Orthorhombic Cs2HfPAs from first principles

Cs2HfPAs was modelled from Cs2ZrPAs (Immm; itself a randomly generated crystal) by replacing Zr by Hf.

PBE: plane-wave DFT (VASP), gave the structure
SevenNet-l3i5: machine-learned potential, relaxed for itself

Computing times, on virtual CPUs of a shared server
Method | k-points | One run
PBE (VASP) | 8×8×8 | 2.4 min on 2 CPUs
SevenNet-l3i5 | n/a | under 1 s on 1 CPU
One run is the wall time to compute the 5-atom cell from scratch, at fixed geometry with those k-points, plus any analysis of its bands, orbitals and charges, which differs between methods.

A machine-learned potential finds that this structure, once disturbed, distorts and gains at least 33 meV per atom. The density of states is a broadened average over interpolated bands, and can be 20% or more from the value at the Fermi level itself. The formation energy's elemental references include orthorhombic P.

The crystal is orthorhombic (Immm). Its primitive cell in POSCAR format:
Cs2HfPAs
1.0
-5.1224 0 0
0 5.2762 0
2.5612 -2.6381 -7.5903
P As Hf Cs
1 1 1 2
Direct
0 0 0
0.5 0.5 0
0.5 0 0
0.8393 0.3393 0.6786
0.1607 0.6607 0.3214

Property | PBE | SevenNet-l3i5
Formation energy (eV/atom) | −0.232 | −0.344
Volume per atom (Å³) | 41.03 | 44.90
Density of states at E_F (states/eV per atom) | 1.09 | n/a

It has no band gap in PBE.

At 0 K, SevenNet-l3i5 finds almost no stiffness against one strain.